Relaxed structures from a DFT study of interstitial F in amorphous In-Ga oxide (In:Ga = 1:5)

They can include metastable forms and reference structures, such as a clean host or a free molecule. Learned potentials proposed many of the starting structures, and made any amorphous part.

A periodic cell (FGa60In12O108, charge -1), relaxed in r2SCAN:
181
Lattice="12.9607 0 0 0 12.9607 0 0 0 12.9607" pbc="T T T"
O 5.024 11.774 0.093
O 12.855 2.254 0.242
Ga 5.46 0.831 0.32
O 3.283 4.92 0.262
Ga 11.96 3.894 0.414
O 10.708 9.879 0.552
Ga 4.532 6.222 0.767
O 7.97 10.796 0.947
Ga 3.106 12.078 0.867
O 5.165 2.774 1.012
O 0.577 4.94 0.967
O 10.857 6.814 1.003
Ga 8.654 12.647 1.01
O 7.912 7.241 1.108
O 3.522 7.664 1.127
O 2.839 10.242 1.146
Ga 11.646 11.731 1.184
Ga 9.381 2.909 1.262
O 7.873 3.935 1.32
O 1.073 7.863 1.325
O 5.721 9.276 1.296
In 12.178 8.596 1.447
O 2.359 2.645 1.536
Ga 6.22 11.116 1.538
O 1.632 12.897 1.712
O 6.879 0.017 1.778
O 4.258 0.417 1.761
Ga 0.641 1.529 1.775
O 5.841 5.557 1.876
O 9.023 1.319 2.001
O 10.757 4.05 1.984
O 12.786 10.574 2.082
Ga 4.127 9.433 2.212
O 10.041 11.807 2.227
Ga 6.173 3.784 2.252
Ga 1.591 4.171 2.265
In 9.37 9.79 2.322
O 12.224 0.294 2.401
Ga 3.765 2.034 2.53
Ga 10.369 5.855 2.469
Ga 2.078 7.33 2.777
Ga 7.367 7.196 2.875
O 2.585 5.509 3.047
O 5.101 10.976 3.035
Ga 0.912 11.741 2.972
O 0.396 2.973 3.083
O 10.937 8.524 3.172
Ga 7.479 0.967 3.313
O 7.796 9.021 3.371
O 8.843 6.13 3.533
F 2.643 11.31 3.512
O 6.934 2.75 3.647
O 4.509 3.494 3.555
O 3.387 8.439 3.553
O 11.676 5.782 3.755
In 10.783 0.062 3.892
O 3.324 1.085 4.104
O 0.801 7.518 4.128
Ga 4.426 12.386 4.087
O 6.05 7.153 4.153
In 11.82 3.676 4.276
O 8.845 0.594 4.463
Ga 3.688 4.98 4.499
Ga 11.818 7.523 4.521
O 6.141 0.243 4.608
O 0.411 11.808 4.737
O 9.866 3.833 5.009
Ga 7.086 9.404 5.047
O 11.375 1.608 5.216
Ga 5.989 3.055 5.241
O 10.692 11.354 5.215
Ga 9.463 5.585 5.275
Ga 4.022 8.257 5.268
Ga 3.096 2.122 5.616
O 2.533 3.898 5.574
O 5.401 4.835 5.596
O 3.473 6.489 5.627
O 5.357 9.431 5.711
Ga 12.287 10.601 5.715
O 7.813 10.949 5.682
O 3.824 11.895 5.736
Ga 6.637 6.55 5.762
O 10.649 6.833 5.943
Ga 1.282 7.883 5.897
O 12.469 8.773 5.866
In 9.213 1.968 5.983
O 7.868 8.004 5.995
O 12.762 3.751 6.2
Ga 6.94 12.532 6.165
O 2.638 9.012 6.301
In 1.867 12.156 6.297
O 4.784 2.196 6.403
O 7.997 5.48 6.439
O 7.354 2.776 6.543
Ga 9.461 11.464 6.631
O 2.003 1.236 6.738
O 0.625 6.404 6.806
Ga 12.033 2.21 6.876
O 8.519 0.101 7.016
Ga 1.313 4.65 6.954
Ga 4.433 5.577 7.193
O 5.593 6.998 7.241
O 0.276 11.063 7.219
O 9.77 9.69 7.341
In 4.384 10.591 7.288
Ga 8.689 8.265 7.58
O 5.868 12.129 7.645
O 10.37 2.453 7.651
Ga 7.478 4.219 7.685
In 11.728 7.03 7.749
O 12.826 1.021 7.992
O 10.814 11.784 8.042
O 2.915 5.14 8.066
Ga 5.011 2.56 8.222
O 2.67 11.416 8.193
O 5.691 4.317 8.292
Ga 1.572 1.733 8.518
O 0.983 3.591 8.59
O 9.661 7.071 8.613
Ga 1.238 10.361 8.638
O 12.133 8.838 8.827
O 7.434 9.006 8.754
Ga 10.845 10.104 8.8
Ga 5.917 7.865 8.876
O 4.673 9.285 8.873
O 3.356 2.419 8.971
O 8.764 4.277 9.017
Ga 12.103 12.664 8.99
O 1.768 8.723 9.291
O 6.137 1.643 9.365
Ga 9.969 2.81 9.393
Ga 6.145 12.734 9.351
O 12.489 6.113 9.474
Ga 2.743 4.112 9.621
O 6.96 6.438 9.703
Ga 8.731 6.001 9.787
O 4.473 6.885 9.796
O 0.145 11.326 9.891
Ga 3.435 8.4 9.979
O 7.709 11.937 10.017
O 1.539 0.847 10.107
Ga 12.746 4.409 10.141
O 10.901 0.39 10.193
O 11.576 3.013 10.21
O 8.709 1.79 10.275
Ga 7.852 10.018 10.272
O 4.597 12.27 10.308
O 9.882 10.441 10.361
In 0.222 7.953 10.526
Ga 5.55 5.499 10.594
Ga 9.136 12.932 10.673
Ga 3.115 0.425 10.848
O 4.203 4.215 10.831
Ga 7.058 2.373 10.92
O 1.481 4.339 10.998
O 6.225 9.841 11.206
O 6.774 4.131 11.366
O 11.336 7.971 11.527
Ga 4.685 10.795 11.48
O 9.171 5.811 11.565
O 8.485 8.703 11.55
O 3.529 9.346 11.568
O 1.799 7.152 11.73
Ga 0.713 11.369 11.692
Ga 10.166 9.349 11.841
O 12.068 5.091 11.921
In 11.466 1.288 11.961
O 2.435 12.059 12.031
O 3.961 1.541 12.071
O 0.681 9.577 12.103
O 6.859 1.077 12.163
Ga 10.799 6.36 12.182
O 5.774 6.527 12.292
Ga 3.991 3.328 12.517
Ga 1.595 5.49 12.461
O 9.631 12.882 12.453
O 12.374 12.341 12.576
O 10.344 2.926 12.684
In 6.794 8.489 12.728
In 7.56 5.431 12.925
Ga 2.229 8.741 12.935

A periodic cell (FGa60In12O108, charge -1), relaxed in HSE06:
181
Lattice="12.9607 0 0 0 12.9607 0 0 0 12.9607" pbc="T T T"
O 5.014 11.794 0.077
O 12.861 2.223 0.246
O 3.297 4.91 0.223
Ga 5.435 0.857 0.261
Ga 11.961 3.862 0.391
O 10.678 9.861 0.57
Ga 4.516 6.238 0.75
O 0.578 4.922 0.929
Ga 3.074 12.111 0.875
O 5.17 2.795 0.963
O 10.852 6.82 1.002
O 7.928 10.796 0.986
Ga 8.628 12.637 1.027
O 7.883 7.267 1.137
O 3.479 7.663 1.063
O 2.809 10.273 1.129
Ga 9.366 2.924 1.244
Ga 11.629 11.773 1.225
O 7.867 3.961 1.325
O 1.053 7.911 1.348
O 5.663 9.33 1.347
In 12.147 8.594 1.458
Ga 6.169 11.164 1.543
O 2.298 2.602 1.57
O 4.213 0.477 1.651
O 6.856 0.022 1.808
Ga 0.608 1.489 1.816
O 5.818 5.554 1.84
O 10.746 4.062 1.938
O 1.637 12.836 1.902
O 8.965 1.339 1.965
O 12.711 10.573 2.114
Ga 6.147 3.792 2.236
Ga 1.55 4.149 2.25
O 10.01 11.809 2.249
O 12.086 0.385 2.309
Ga 4.053 9.499 2.256
In 9.368 9.806 2.333
Ga 3.758 2.051 2.491
Ga 10.394 5.846 2.464
Ga 2.075 7.313 2.759
Ga 7.421 7.219 2.914
O 2.543 5.487 3.024
O 4.965 11.095 2.998
Ga 0.984 11.533 3.024
O 0.352 2.974 3.084
O 10.929 8.511 3.181
Ga 7.522 0.993 3.303
O 7.826 9.035 3.411
O 4.487 3.519 3.478
O 8.883 6.136 3.542
O 3.493 8.296 3.503
O 6.895 2.743 3.639
F 2.448 10.712 3.665
O 11.69 5.772 3.755
In 10.829 0.057 3.917
O 3.422 1.087 4.092
O 0.818 7.511 4.125
O 6.108 7.129 4.172
Ga 4.536 12.46 4.174
In 11.833 3.681 4.301
O 8.895 0.635 4.446
Ga 3.685 4.961 4.452
Ga 11.834 7.519 4.516
O 6.221 0.232 4.657
O 0.369 11.879 4.725
O 9.891 3.835 5.013
Ga 7.123 9.39 5.092
O 11.396 1.608 5.237
Ga 4.056 8.215 5.244
O 10.702 11.354 5.226
Ga 6.044 3.054 5.268
Ga 9.495 5.586 5.277
Ga 3.131 2.121 5.605
O 2.555 3.884 5.558
O 5.426 4.808 5.565
O 3.515 6.447 5.593
O 5.368 9.434 5.673
Ga 12.3 10.61 5.706
O 7.84 10.935 5.73
O 3.777 11.874 5.7
Ga 6.668 6.533 5.779
O 12.492 8.788 5.833
Ga 1.29 7.891 5.885
In 9.252 1.966 5.985
O 10.689 6.821 5.951
O 7.882 7.996 6.046
O 12.78 3.753 6.202
Ga 6.991 12.518 6.217
O 2.688 8.956 6.288
In 1.844 12.178 6.296
O 4.816 2.182 6.39
O 8.025 5.462 6.431
O 7.4 2.767 6.549
O 2.021 1.242 6.714
Ga 9.498 11.455 6.654
O 0.636 6.414 6.801
Ga 12.047 2.223 6.89
Ga 1.33 4.661 6.939
O 8.57 0.097 7.019
Ga 4.449 5.545 7.141
O 5.592 6.982 7.229
In 4.371 10.58 7.244
O 0.306 11.043 7.194
O 9.78 9.691 7.376
Ga 8.702 8.27 7.627
O 5.861 12.125 7.644
O 10.383 2.461 7.657
Ga 7.502 4.216 7.687
In 11.74 7.022 7.758
O 12.843 1.017 7.982
O 2.932 5.155 8.035
O 10.856 11.771 8.056
Ga 5.024 2.557 8.212
O 5.708 4.3 8.239
O 2.679 11.413 8.157
Ga 1.59 1.75 8.496
O 1.001 3.598 8.566
O 9.666 7.052 8.626
Ga 1.245 10.384 8.642
O 12.133 8.826 8.828
O 7.438 8.991 8.792
O 4.685 9.3 8.834
Ga 10.859 10.102 8.827
O 3.364 2.45 8.935
Ga 5.911 7.863 8.858
O 8.767 4.275 9.032
Ga 12.097 12.697 9.016
O 1.765 8.749 9.294
O 6.132 1.634 9.363
Ga 9.978 2.814 9.399
Ga 6.126 12.725 9.358
O 12.499 6.117 9.47
Ga 2.741 4.134 9.584
O 6.955 6.416 9.671
Ga 8.725 5.995 9.803
O 4.483 6.939 9.815
O 0.154 11.35 9.888
Ga 3.444 8.452 9.954
O 7.698 11.936 10.028
O 1.564 0.847 10.064
Ga 12.741 4.418 10.142
O 10.886 0.394 10.221
O 11.588 3.019 10.185
O 8.701 1.805 10.269
Ga 7.844 10.014 10.303
O 4.578 12.267 10.314
O 9.874 10.408 10.369
In 0.218 7.956 10.523
Ga 5.552 5.553 10.611
Ga 9.103 12.959 10.695
Ga 3.108 0.437 10.85
O 4.209 4.266 10.778
Ga 7.052 2.39 10.913
O 1.484 4.358 10.965
O 6.214 9.839 11.232
O 6.739 4.137 11.396
O 11.326 7.963 11.522
O 3.494 9.393 11.542
Ga 4.688 10.802 11.49
O 9.144 5.831 11.586
O 8.458 8.73 11.606
O 1.756 7.152 11.739
Ga 0.698 11.367 11.697
O 12.03 5.069 11.911
Ga 10.155 9.332 11.858
In 11.452 1.244 12.009
O 3.988 1.59 11.996
O 6.859 1.083 12.143
O 0.678 9.581 12.084
O 2.376 12.14 12.073
Ga 10.791 6.356 12.188
O 5.783 6.566 12.296
Ga 4.064 3.37 12.444
Ga 1.612 5.477 12.444
O 9.602 12.864 12.465
O 12.357 12.314 12.593
O 10.345 2.885 12.679
In 6.78 8.548 12.802
Ga 2.212 8.736 12.923
In 7.533 5.463 12.951
